Relaxed structures from a DFT study of the aqueous cleavage of the Si-O bond of Si(OH)3-OB(OH)3⁻ (a cluster model of borosilicate glass) by HF2⁻; 3 further explicit waters

They can include metastable forms and fragments. Learned potentials proposed many of the starting structures.

The reactants' complex (1 B, 2 F, 13 H, 10 O and 1 Si atoms, charge -2, singlet), relaxed in B3LYP-D4 in a continuum of water:
27
pbc="F F F"
O -2.637 0.212 0.409
B -1.276 -0.108 0.819
O -0.71 -1.095 -0.258
O -1.168 -0.788 2.103
O -0.516 1.113 0.84
Si 0.915 1.784 0.53
O 2.105 1.153 1.456
O 1.276 1.705 -1.065
O 0.908 3.377 0.958
F 1.307 -2.436 0.146
F -0.109 0.017 -2.452
O 1.522 -1.26 2.47
O -2.453 1.33 -2.151
O 2.001 -1.718 -2.345
H -3.2 -0.575 0.386
H 0.136 -1.655 -0.029
H -1.711 -1.588 2.14
H 1.937 0.258 1.864
H 0.758 1.074 -1.637
H 0.428 3.984 0.376
H -0.538 -0.67 -1.161
H 1.586 -1.782 1.627
H 0.548 -1.112 2.529
H -2.614 0.987 -1.243
H -1.601 0.901 -2.389
H 1.831 -2.031 -1.425
H 1.273 -1.077 -2.498

The products' complex (1 B, 2 F, 13 H, 10 O and 1 Si atoms, charge -2, singlet), relaxed in B3LYP-D4 in a continuum of water:
27
pbc="F F F"
O 2.541 0.703 -1.368
B 1.649 0.387 -0.235
O 1.566 -1.091 -0.171
O 2.15 0.922 1.06
O 0.323 1.015 -0.384
Si -1 0.051 2.612
O -1.284 1.281 1.586
O -1.696 -1.344 2.157
O 0.584 -0.091 2.943
F -1.386 -0.212 -2.073
F -1.738 0.412 3.999
O -3.248 0.888 -0.529
O 0.882 -0.231 -3.511
O -0.938 -2.088 -0.268
H 2.612 1.661 -1.484
H 2.064 -1.493 -0.895
H 3.06 0.629 1.21
H -0.634 1.268 0.794
H -1.47 -1.662 1.229
H 1.227 0.302 2.276
H -1.252 -1.455 -0.964
H -2.727 1.065 0.277
H -2.586 0.483 -1.145
H 1.511 0.106 -2.835
H 0.016 -0.251 -3.036
H -0.241 0.566 -1.054
H 0.016 -1.823 -0.19

An intermediate (1 B, 2 F, 13 H, 10 O and 1 Si atoms, charge -2, singlet), relaxed in B3LYP-D4 in a continuum of water:
27
pbc="F F F"
O 0.856 2.51 -1.232
B 1.082 1.083 -1.204
O 2.276 0.69 -1.921
O -0.151 0.435 -2.041
O 1.078 0.47 0.091
Si 0.27 0.738 1.506
O 0.917 1.809 2.631
O -1.006 -0.3 1.937
O -0.817 1.967 0.955
F 1.367 -0.549 2.249
F -2.336 1.231 -1.209
O 1.33 -2.736 0.669
O -0.492 -2.138 -1.381
O -2.722 -1.108 -0.072
H 0.242 2.717 -0.501
H 2.337 1.149 -2.77
H -0.196 -0.55 -1.865
H 1.61 1.4 3.167
H -0.691 -1.115 2.353
H -1.451 1.679 0.264
H -1.068 0.801 -1.733
H 1.414 -1.93 1.231
H 2.211 -2.867 0.288
H -1.325 -1.902 -0.905
H 0.155 -2.35 -0.667
H -2.698 -0.248 -0.568
H -2.189 -0.886 0.727

An intermediate (1 B, 2 F, 13 H, 10 O and 1 Si atoms, charge -2, singlet), relaxed in B3LYP-D4 in a continuum of water:
27
pbc="F F F"
O 1.97 -0.148 -1.352
B 1.577 -0.45 0.017
O 1.401 -1.9 0.078
O 2.522 0.061 1.019
O 0.268 0.289 0.342
Si -0.709 0.554 1.991
O -1.131 2.044 1.329
O -1.657 -0.772 1.683
O 0.69 0.409 2.856
F -1.432 0.063 -1.709
F -1.599 0.884 3.413
O 0.332 -0.696 -3.522
O -1.603 2.67 -1.356
O -1.258 -2.332 -0.622
H 2.157 0.795 -1.451
H 1.327 -2.198 0.996
H 3.299 -0.511 1.086
H -1.734 2.538 1.904
H -1.475 -1.319 0.888
H 1.503 0.27 2.308
H -0.286 -2.311 -0.467
H 1.05 -0.594 -2.858
H -0.444 -0.414 -2.977
H -1.419 2.596 -0.395
H -1.588 1.718 -1.625
H -0.342 0.255 -0.443
H -1.419 -1.5 -1.133
